Relaxed structures from a DFT study of the Σ39 (752)[-111] symmetric tilt grain boundary in bcc Mo

They can include metastable forms and reference structures, such as a clean host or a free molecule. Learned potentials proposed many of the starting structures, and made any amorphous part.

One form of the boundary (Mo70), relaxed in r2SCAN:
70
Lattice="2.7287 0 0 0 16.0659 0 0 0 25.4759" pbc="T T T"
Mo 0.224 10.44 0.359
Mo 1.15 3.606 0.583
Mo 2.056 12.908 1.06
Mo 0.263 6.065 1.283
Mo 1.146 15.365 1.73
Mo 2.067 8.577 2.058
Mo 0.239 1.753 2.368
Mo 1.131 11.09 2.898
Mo 2.049 4.22 3.113
Mo 0.267 13.495 3.549
Mo 1.177 6.658 3.706
Mo 2.073 15.983 4.225
Mo 0.221 9.249 4.524
Mo 1.042 2.315 4.809
Mo 2.068 11.656 5.569
Mo 0.233 4.84 5.689
Mo 1.289 14.214 5.932
Mo 2.138 7.33 5.997
Mo 1.74 2.691 7.167
Mo 0.885 9.549 7.218
Mo 2.504 0.168 7.524
Mo 1.45 6.798 8.251
Mo 0.592 13.654 8.309
Mo 2.519 4.41 8.862
Mo 1.646 11.237 8.976
Mo 0.711 1.912 9.525
Mo 2.487 8.783 9.797
Mo 1.573 15.539 10.07
Mo 0.663 6.262 10.635
Mo 2.495 13.074 10.799
Mo 1.599 3.772 11.321
Mo 0.661 10.62 11.528
Mo 2.517 1.302 11.975
Mo 1.575 8.14 12.305
Mo 0.662 14.92 12.605
Mo 2.505 5.626 13.097
Mo 1.578 12.46 13.321
Mo 0.673 3.157 13.798
Mo 2.466 10.001 14.021
Mo 1.583 0.701 14.467
Mo 0.662 7.489 14.796
Mo 2.489 14.313 15.106
Mo 1.598 4.976 15.636
Mo 0.68 11.846 15.851
Mo 2.462 2.57 16.287
Mo 1.551 9.408 16.444
Mo 0.656 0.083 16.962
Mo 2.508 6.817 17.262
Mo 1.686 13.751 17.547
Mo 0.661 4.41 18.307
Mo 2.496 11.226 18.427
Mo 1.439 1.852 18.67
Mo 0.59 8.736 18.735
Mo 0.989 13.375 19.904
Mo 1.843 6.517 19.956
Mo 0.225 15.898 20.262
Mo 2.137 2.412 21.047
Mo 1.278 9.268 20.989
Mo 0.21 11.656 21.6
Mo 1.082 4.829 21.713
Mo 2.018 14.154 22.263
Mo 0.242 7.283 22.535
Mo 1.156 0.526 22.808
Mo 2.066 9.803 23.373
Mo 0.233 2.992 23.537
Mo 1.13 12.294 24.059
Mo 2.067 5.446 24.266
Mo 0.211 14.764 24.713
Mo 1.154 7.926 25.043
Mo 2.067 1.146 25.343

One form of the boundary (Mo70), relaxed in r2SCAN:
70
Lattice="2.7287 0 0 0 16.0659 0 0 0 25.476" pbc="T T T"
Mo 2.495 13.074 0.003
Mo 0.663 6.263 0.167
Mo 1.572 15.54 0.732
Mo 2.486 8.783 1.004
Mo 0.711 1.912 1.277
Mo 1.646 11.237 1.826
Mo 2.519 4.41 1.94
Mo 0.591 13.654 2.492
Mo 1.45 6.798 2.55
Mo 2.503 0.168 3.277
Mo 1.739 2.691 3.635
Mo 0.885 9.549 3.583
Mo 2.138 7.33 4.805
Mo 1.289 14.214 4.87
Mo 0.233 4.84 5.113
Mo 2.068 11.656 5.233
Mo 1.042 2.315 5.992
Mo 0.22 9.249 6.278
Mo 2.073 15.983 6.577
Mo 1.177 6.658 7.096
Mo 0.267 13.495 7.253
Mo 2.049 4.22 7.689
Mo 1.131 11.09 7.904
Mo 0.239 1.753 8.433
Mo 2.067 8.577 8.744
Mo 1.146 15.365 9.072
Mo 0.263 6.065 9.518
Mo 2.056 12.908 9.742
Mo 1.15 3.606 10.219
Mo 0.224 10.44 10.443
Mo 2.067 1.146 10.935
Mo 1.154 7.926 11.234
Mo 0.211 14.764 11.565
Mo 2.067 5.446 12.011
Mo 1.13 12.294 12.219
Mo 0.233 2.992 12.741
Mo 2.066 9.803 12.905
Mo 1.156 0.526 13.47
Mo 0.242 7.283 13.742
Mo 2.018 14.154 14.014
Mo 1.083 4.829 14.564
Mo 0.21 11.656 14.678
Mo 2.137 2.411 15.23
Mo 1.278 9.268 15.288
Mo 0.225 15.898 16.015
Mo 1.844 6.517 16.321
Mo 0.989 13.375 16.373
Mo 0.591 8.736 17.543
Mo 1.44 1.852 17.608
Mo 2.496 11.226 17.851
Mo 0.661 4.41 17.971
Mo 1.686 13.751 18.73
Mo 2.508 6.817 19.016
Mo 0.656 0.083 19.315
Mo 1.551 9.408 19.834
Mo 2.462 2.571 19.991
Mo 0.68 11.846 20.427
Mo 1.598 4.976 20.642
Mo 2.489 14.313 21.171
Mo 0.662 7.489 21.482
Mo 1.583 0.701 21.81
Mo 2.466 10.001 22.256
Mo 0.673 3.157 22.48
Mo 1.578 12.46 22.957
Mo 2.505 5.626 23.181
Mo 0.662 14.92 23.673
Mo 1.575 8.14 23.972
Mo 2.517 1.302 24.303
Mo 0.661 10.62 24.749
Mo 1.599 3.772 24.957

One form of the boundary (Mo72), relaxed in r2SCAN:
72
Lattice="2.7287 0 0 0 16.0659 0 0 0 26.2075" pbc="T T T"
Mo 2.034 13.377 0.057
Mo 0.199 6.614 0.343
Mo 1.144 15.861 0.685
Mo 2.038 9.047 1.1
Mo 0.221 2.293 1.37
Mo 1.122 11.514 1.859
Mo 2.034 4.781 2.109
Mo 0.237 13.982 2.507
Mo 1.129 7.239 2.886
Mo 2.05 0.406 3.142
Mo 0.235 9.677 3.647
Mo 1.115 2.908 3.815
Mo 2.032 12.153 4.395
Mo 0.215 5.412 4.633
Mo 1.168 14.599 4.94
Mo 2.113 7.845 5.464
Mo 0.238 1.05 5.588
Mo 1.051 10.263 6.135
Mo 1.911 3.439 6.198
Mo 0.235 12.844 6.95
Mo 1.33 6.164 7.232
Mo 2.181 15.388 7.269
Mo 2.594 3.952 8.462
Mo 1.755 10.774 8.52
Mo 0.669 1.457 8.748
Mo 2.547 8.229 8.923
Mo 1.477 14.957 9.601
Mo 0.687 5.849 9.963
Mo 2.527 12.543 10.207
Mo 1.623 3.281 10.753
Mo 0.738 10.047 10.919
Mo 2.484 0.826 11.296
Mo 1.602 7.657 11.624
Mo 0.681 14.394 12.018
Mo 2.518 5.179 12.451
Mo 1.613 11.91 12.701
Mo 0.695 2.689 13.161
Mo 2.53 9.452 13.446
Mo 1.584 0.205 13.789
Mo 0.691 7.019 14.204
Mo 2.507 13.772 14.474
Mo 1.606 4.552 14.963
Mo 0.695 11.285 15.213
Mo 2.492 2.083 15.611
Mo 1.599 8.827 15.989
Mo 0.678 15.66 16.246
Mo 2.494 6.389 16.751
Mo 1.614 13.158 16.918
Mo 0.697 3.913 17.499
Mo 2.513 10.654 17.737
Mo 1.561 1.467 18.044
Mo 0.616 8.221 18.567
Mo 2.491 15.016 18.691
Mo 1.677 5.803 19.238
Mo 0.818 12.626 19.302
Mo 2.494 3.222 20.054
Mo 1.398 9.902 20.336
Mo 0.548 0.678 20.373
Mo 0.974 5.292 21.623
Mo 0.134 12.114 21.566
Mo 2.06 14.609 21.852
Mo 0.182 7.837 22.027
Mo 1.251 1.108 22.705
Mo 2.042 10.217 23.067
Mo 0.202 3.522 23.31
Mo 1.105 12.785 23.857
Mo 1.99 6.019 24.023
Mo 0.244 15.24 24.4
Mo 1.127 8.409 24.728
Mo 2.047 1.671 25.121
Mo 0.21 10.887 25.555
Mo 1.116 4.156 25.805

One form of the boundary (Mo146), relaxed in r2SCAN:
146
Lattice="5.4573 0 0 0 16.0659 0 0 0 26.6158" pbc="T T T"
Mo 2.022 8.548 0.017
Mo 4.754 8.545 0.02
Mo 0.168 1.77 0.444
Mo 2.9 1.776 0.43
Mo 1.101 11.02 0.685
Mo 3.83 11.014 0.685
Mo 1.975 4.257 1.243
Mo 4.714 4.273 1.22
Mo 0.163 13.501 1.463
Mo 2.902 13.493 1.465
Mo 1.147 6.674 1.84
Mo 3.868 6.68 1.829
Mo 1.952 15.937 2.095
Mo 4.751 15.945 2.194
Mo 0.226 9.181 2.504
Mo 2.95 9.177 2.508
Mo 1.011 2.392 2.931
Mo 3.798 2.436 2.871
Mo 1.922 11.589 3.098
Mo 4.649 11.575 3.106
Mo 0.201 4.86 3.866
Mo 2.946 4.856 3.891
Mo 3.858 14.141 4.034
Mo 1.097 14.14 4.071
Mo 2.179 7.407 4.197
Mo 4.908 7.41 4.193
Mo 2.881 0.558 4.265
Mo 2.664 11.959 5.423
Mo 5.393 11.953 5.43
Mo 4.478 2.621 5.478
Mo 1.74 2.716 5.458
Mo 0.709 9.439 5.761
Mo 3.441 9.443 5.762
Mo 5.35 0.047 6.06
Mo 1.511 6.839 6.549
Mo 4.238 6.84 6.543
Mo 2.52 16.064 6.495
Mo 0.754 13.745 7.037
Mo 3.512 13.706 7.072
Mo 2.569 4.422 7.194
Mo 5.284 4.42 7.177
Mo 1.672 11.202 7.757
Mo 4.401 11.201 7.757
Mo 0.735 1.951 7.963
Mo 3.497 1.966 7.994
Mo 2.524 8.75 8.296
Mo 5.255 8.752 8.298
Mo 1.633 15.555 8.797
Mo 4.406 15.561 8.765
Mo 0.713 6.266 9.003
Mo 3.441 6.275 9.008
Mo 2.571 13.065 9.516
Mo 5.301 13.062 9.523
Mo 1.634 3.811 9.725
Mo 4.365 3.817 9.733
Mo 0.746 10.585 10.186
Mo 3.474 10.582 10.189
Mo 2.556 1.345 10.494
Mo 5.286 1.345 10.496
Mo 1.621 8.124 10.821
Mo 4.352 8.12 10.817
Mo 0.741 14.926 11.274
Mo 3.471 14.933 11.258
Mo 2.528 5.66 11.512
Mo 5.259 5.656 11.511
Mo 1.663 12.429 12.002
Mo 4.387 12.437 12.001
Mo 3.452 3.19 12.25
Mo 0.725 3.19 12.254
Mo 2.54 9.973 12.662
Mo 5.264 9.98 12.669
Mo 1.633 0.715 13.002
Mo 4.368 0.721 12.985
Mo 0.703 7.521 13.328
Mo 3.435 7.518 13.325
Mo 2.557 14.29 13.738
Mo 5.29 14.296 13.752
Mo 4.356 5.046 13.993
Mo 1.628 5.052 13.993
Mo 0.743 11.793 14.527
Mo 3.482 11.809 14.551
Mo 2.555 2.573 14.773
Mo 5.294 2.565 14.771
Mo 1.589 9.385 15.137
Mo 4.311 9.392 15.147
Mo 3.505 0.129 15.403
Mo 0.706 0.121 15.502
Mo 2.507 6.888 15.816
Mo 5.231 6.885 15.811
Mo 1.659 13.63 16.179
Mo 4.447 13.674 16.239
Mo 0.809 4.491 16.414
Mo 3.536 4.477 16.406
Mo 2.512 11.21 17.199
Mo 5.257 11.206 17.174
Mo 1.599 1.925 17.342
Mo 4.36 1.926 17.379
Mo 0.55 8.656 17.501
Mo 3.278 8.658 17.505
Mo 2.576 15.508 17.573
Mo 0.064 4.113 18.738
Mo 2.794 4.107 18.731
Mo 3.717 13.35 18.766
Mo 0.979 13.445 18.786
Mo 2.016 6.623 19.07
Mo 4.749 6.627 19.069
Mo 0.107 16.018 19.368
Mo 2.937 0.002 19.802
Mo 1.22 9.225 19.85
Mo 3.947 9.227 19.857
Mo 4.704 2.321 20.345
Mo 1.945 2.36 20.38
Mo 0.174 11.646 20.485
Mo 2.888 11.644 20.502
Mo 1.056 4.865 21.065
Mo 3.785 4.864 21.065
Mo 1.96 14.1 21.301
Mo 4.722 14.115 21.271
Mo 0.203 7.314 21.606
Mo 2.933 7.316 21.604
Mo 1.051 0.505 22.073
Mo 3.825 0.511 22.104
Mo 2.016 9.791 22.316
Mo 4.744 9.8 22.311
Mo 0.156 3.004 22.831
Mo 2.886 3.001 22.824
Mo 1.092 12.248 23.041
Mo 3.824 12.255 23.033
Mo 1.983 5.483 23.496
Mo 4.712 5.481 23.494
Mo 0.172 14.721 23.804
Mo 2.901 14.72 23.801
Mo 1.105 7.946 24.125
Mo 3.836 7.942 24.129
Mo 1.986 1.133 24.566
Mo 4.716 1.14 24.582
Mo 0.199 10.41 24.819
Mo 2.929 10.406 24.82
Mo 1.07 3.629 25.309
Mo 3.794 3.636 25.309
Mo 2.005 12.875 25.557
Mo 4.732 12.876 25.562
Mo 0.194 6.086 25.976
Mo 2.918 6.093 25.97
Mo 1.089 15.345 26.293
Mo 3.824 15.351 26.31

One form of the boundary (Mo74), relaxed in r2SCAN:
74
Lattice="2.7287 0 0 0 16.0659 0 0 0 26.9106" pbc="T T T"
Mo 0.667 5.51 0.427
Mo 1.619 14.713 0.747
Mo 2.514 7.959 1.073
Mo 0.691 1.161 1.509
Mo 1.615 10.406 1.779
Mo 2.494 3.666 2.237
Mo 0.701 12.863 2.514
Mo 1.601 6.117 2.923
Mo 2.532 15.343 3.216
Mo 0.705 8.558 3.605
Mo 1.605 1.8 3.974
Mo 2.522 11.014 4.278
Mo 0.674 4.305 4.778
Mo 1.593 13.49 5.037
Mo 2.55 6.703 5.431
Mo 0.72 15.939 5.622
Mo 1.63 9.179 6.115
Mo 2.493 2.471 6.43
Mo 0.589 11.578 6.716
Mo 1.618 4.875 7.458
Mo 2.505 14.115 7.615
Mo 0.842 7.42 7.827
Mo 1.682 0.549 7.906
Mo 0.445 2.772 9.111
Mo 1.28 11.947 9.073
Mo 2.053 9.423 9.433
Mo 0.988 0.001 10.152
Mo 0.138 6.854 10.21
Mo 2.055 13.671 10.758
Mo 1.202 4.439 10.887
Mo 0.26 11.17 11.43
Mo 2.03 1.989 11.696
Mo 1.123 8.732 11.984
Mo 0.197 15.535 12.528
Mo 2.046 6.271 12.707
Mo 1.141 13.027 13.213
Mo 0.212 3.824 13.449
Mo 2.062 10.556 13.883
Mo 1.11 1.353 14.202
Mo 0.214 8.107 14.528
Mo 2.038 14.905 14.965
Mo 1.114 5.66 15.234
Mo 0.234 12.4 15.693
Mo 2.028 3.203 15.97
Mo 1.127 9.949 16.378
Mo 0.197 0.723 16.671
Mo 2.024 7.507 17.061
Mo 1.124 14.266 17.429
Mo 0.207 5.052 17.734
Mo 2.054 11.761 18.233
Mo 1.136 2.576 18.493
Mo 0.179 9.363 18.886
Mo 2.009 0.127 19.077
Mo 1.099 6.887 19.571
Mo 0.236 13.595 19.886
Mo 2.139 4.488 20.172
Mo 1.111 11.191 20.913
Mo 0.224 1.951 21.07
Mo 1.887 8.646 21.283
Mo 1.047 15.517 21.361
Mo 1.449 4.119 22.529
Mo 2.284 13.294 22.567
Mo 0.675 6.643 22.889
Mo 1.741 -0.001 23.607
Mo 2.59 9.212 23.666
Mo 0.674 2.395 24.213
Mo 1.527 11.627 24.342
Mo 2.469 4.895 24.885
Mo 0.699 14.077 25.151
Mo 1.606 7.334 25.439
Mo 2.531 0.531 25.983
Mo 0.683 9.794 26.162
Mo 1.587 3.039 26.668
Mo 2.516 12.242 26.904

One form of the boundary (Mo74), relaxed in r2SCAN:
74
Lattice="2.7287 0 0 0 16.0659 0 0 0 26.9104" pbc="T T T"
Mo 0.212 11.856 0.004
Mo 1.141 4.993 0.239
Mo 2.046 14.303 0.745
Mo 0.197 7.501 0.925
Mo 1.123 0.699 1.468
Mo 2.03 10.021 1.757
Mo 0.259 3.137 2.023
Mo 1.202 12.472 2.565
Mo 2.054 5.637 2.694
Mo 0.139 14.886 3.242
Mo 0.988 8.033 3.301
Mo 2.053 1.39 4.018
Mo 0.446 10.805 4.341
Mo 1.28 3.913 4.379
Mo 1.682 8.582 5.546
Mo 0.842 15.453 5.625
Mo 2.505 6.083 5.837
Mo 1.618 12.909 5.994
Mo 0.59 3.546 6.736
Mo 2.493 10.505 7.022
Mo 1.63 1.147 7.337
Mo 0.72 7.907 7.83
Mo 2.55 14.737 8.021
Mo 1.593 5.457 8.415
Mo 0.675 12.339 8.674
Mo 2.522 2.982 9.174
Mo 1.605 9.833 9.479
Mo 0.705 0.526 9.847
Mo 2.532 7.311 10.237
Mo 1.602 14.151 10.529
Mo 0.701 4.831 10.938
Mo 2.495 11.7 11.215
Mo 1.615 2.374 11.673
Mo 0.691 9.194 11.943
Mo 2.515 15.993 12.379
Mo 1.619 6.681 12.706
Mo 0.667 13.544 13.025
Mo 2.516 4.21 13.459
Mo 1.588 11.073 13.694
Mo 0.683 1.762 14.201
Mo 2.532 8.565 14.38
Mo 1.606 15.367 14.923
Mo 0.699 6.045 15.212
Mo 2.469 12.929 15.478
Mo 1.526 3.594 16.02
Mo 0.674 10.429 16.15
Mo 2.59 1.18 16.697
Mo 1.741 8.033 16.756
Mo 0.675 14.676 17.473
Mo 2.283 5.261 17.796
Mo 1.448 12.152 17.834
Mo 1.047 7.484 19.001
Mo 1.886 0.613 19.08
Mo 0.224 9.983 19.292
Mo 1.11 3.157 19.449
Mo 2.139 12.52 20.191
Mo 0.236 5.561 20.477
Mo 1.098 14.919 20.792
Mo 2.009 8.159 21.285
Mo 0.178 1.329 21.476
Mo 1.135 10.608 21.87
Mo 2.054 3.727 22.129
Mo 0.206 13.084 22.629
Mo 1.123 6.232 22.934
Mo 2.024 15.539 23.302
Mo 0.197 8.755 23.692
Mo 1.127 1.915 23.984
Mo 2.027 11.235 24.393
Mo 0.234 4.366 24.67
Mo 1.114 13.692 25.128
Mo 2.037 6.872 25.398
Mo 0.214 0.073 25.834
Mo 1.11 9.385 26.161
Mo 2.061 2.522 26.48

The cleaved cell (Mo70), relaxed in r2SCAN:
70
Lattice="2.7287 0 0 0 16.0659 0 0 0 38.4759" pbc="T T F"
Mo 1.575 2.498 6.654
Mo 2.48 0.082 7.275
Mo 1.552 6.822 7.671
Mo 0.693 13.726 7.953
Mo 2.47 4.405 8.203
Mo 1.564 11.246 8.639
Mo 0.709 1.94 8.952
Mo 2.484 8.762 9.217
Mo 1.589 15.535 9.657
Mo 0.73 6.271 9.97
Mo 2.502 13.064 10.356
Mo 1.616 3.811 10.719
Mo 0.695 10.595 11.018
Mo 2.513 1.335 11.477
Mo 1.602 8.12 11.728
Mo 0.675 14.934 12.159
Mo 2.506 5.629 12.525
Mo 1.595 12.451 12.845
Mo 0.659 3.181 13.255
Mo 2.483 9.978 13.508
Mo 1.586 0.725 13.972
Mo 0.661 7.484 14.245
Mo 2.508 14.323 14.63
Mo 1.601 4.996 15.07
Mo 0.695 11.84 15.356
Mo 2.462 2.596 15.757
Mo 1.562 9.396 15.921
Mo 0.664 0.107 16.469
Mo 2.506 6.817 16.714
Mo 1.703 13.757 17.05
Mo 0.651 4.423 17.759
Mo 2.505 11.215 17.926
Mo 1.435 1.885 18.164
Mo 0.596 8.718 18.213
Mo 1.821 6.502 19.423
Mo 0.998 13.387 19.394
Mo 0.217 15.908 19.745
Mo 2.131 2.414 20.545
Mo 1.279 9.27 20.46
Mo 0.217 11.661 21.073
Mo 1.066 4.834 21.196
Mo 2.016 14.164 21.749
Mo 0.236 7.282 22.01
Mo 1.152 0.538 22.303
Mo 2.073 9.799 22.85
Mo 0.226 3.005 23.03
Mo 1.134 12.301 23.532
Mo 2.063 5.457 23.761
Mo 0.203 14.778 24.196
Mo 1.158 7.921 24.528
Mo 2.062 1.161 24.84
Mo 0.22 10.419 25.288
Mo 1.152 3.616 25.555
Mo 2.042 12.909 25.982
Mo 0.246 6.075 26.281
Mo 1.149 15.386 26.703
Mo 2.07 8.558 27.013
Mo 0.262 1.774 27.373
Mo 1.163 11.057 27.79
Mo 2.071 4.227 28.07
Mo 0.272 13.534 28.502
Mo 1.155 6.692 28.799
Mo 2.042 16.018 29.215
Mo 0.262 9.172 29.53
Mo 1.138 2.412 29.775
Mo 2.01 11.656 30.284
Mo 0.258 4.878 30.487
Mo 1.096 14.092 30.795
Mo 2.039 7.297 31.182
Mo 1.124 9.721 31.822

The cleaved cell (Mo70), relaxed in r2SCAN:
70
Lattice="2.7287 0 0 0 16.0659 0 0 0 38.4759" pbc="T T F"
Mo 2.479 7.395 6.486
Mo 0.625 5.012 7.109
Mo 1.59 2.563 7.797
Mo 0.605 9.298 8.109
Mo 2.468 0.132 8.482
Mo 1.58 6.866 8.779
Mo 0.649 13.717 9.168
Mo 2.488 4.393 9.496
Mo 1.598 11.239 9.721
Mo 0.664 1.927 10.203
Mo 2.505 8.757 10.509
Mo 1.566 15.532 10.876
Mo 0.673 6.262 11.287
Mo 2.495 13.065 11.559
Mo 1.58 3.787 12.006
Mo 0.663 10.605 12.259
Mo 2.489 1.326 12.7
Mo 1.565 8.123 13.029
Mo 0.657 14.926 13.374
Mo 2.497 5.631 13.783
Mo 1.573 12.458 14.072
Mo 0.663 3.182 14.506
Mo 2.455 9.994 14.75
Mo 1.572 0.729 15.205
Mo 0.663 7.487 15.505
Mo 2.486 14.327 15.854
Mo 1.587 4.995 16.341
Mo 0.68 11.851 16.586
Mo 2.448 2.593 17.015
Mo 1.546 9.408 17.162
Mo 0.65 0.108 17.704
Mo 2.494 6.822 17.985
Mo 1.684 13.765 18.275
Mo 0.639 4.427 19.029
Mo 2.49 11.226 19.163
Mo 1.434 1.884 19.4
Mo 0.577 8.74 19.456
Mo 0.996 13.394 20.623
Mo 1.861 6.529 20.698
Mo 0.223 15.918 20.987
Mo 1.269 9.254 21.712
Mo 2.143 2.428 21.787
Mo 0.225 11.655 22.301
Mo 1.086 4.844 22.461
Mo 2.024 14.164 22.979
Mo 0.245 7.285 23.285
Mo 1.16 0.543 23.538
Mo 2.078 9.795 24.088
Mo 0.224 3.007 24.275
Mo 1.143 12.294 24.755
Mo 2.066 5.448 25.025
Mo 0.206 14.777 25.415
Mo 1.157 7.912 25.795
Mo 2.065 1.167 26.062
Mo 0.233 10.415 26.532
Mo 1.176 3.63 26.831
Mo 2.059 12.91 27.205
Mo 0.281 6.079 27.57
Mo 1.163 15.398 27.92
Mo 2.072 8.545 28.298
Mo 0.29 1.788 28.62
Mo 1.142 11.031 29.019
Mo 2.065 4.257 29.363
Mo 0.255 13.519 29.705
Mo 1.146 6.713 29.974
Mo 2.017 15.995 30.422
Mo 0.248 9.207 30.697
Mo 1.117 2.346 30.928
Mo 2.021 11.652 31.385
Mo 1.118 14.086 31.99
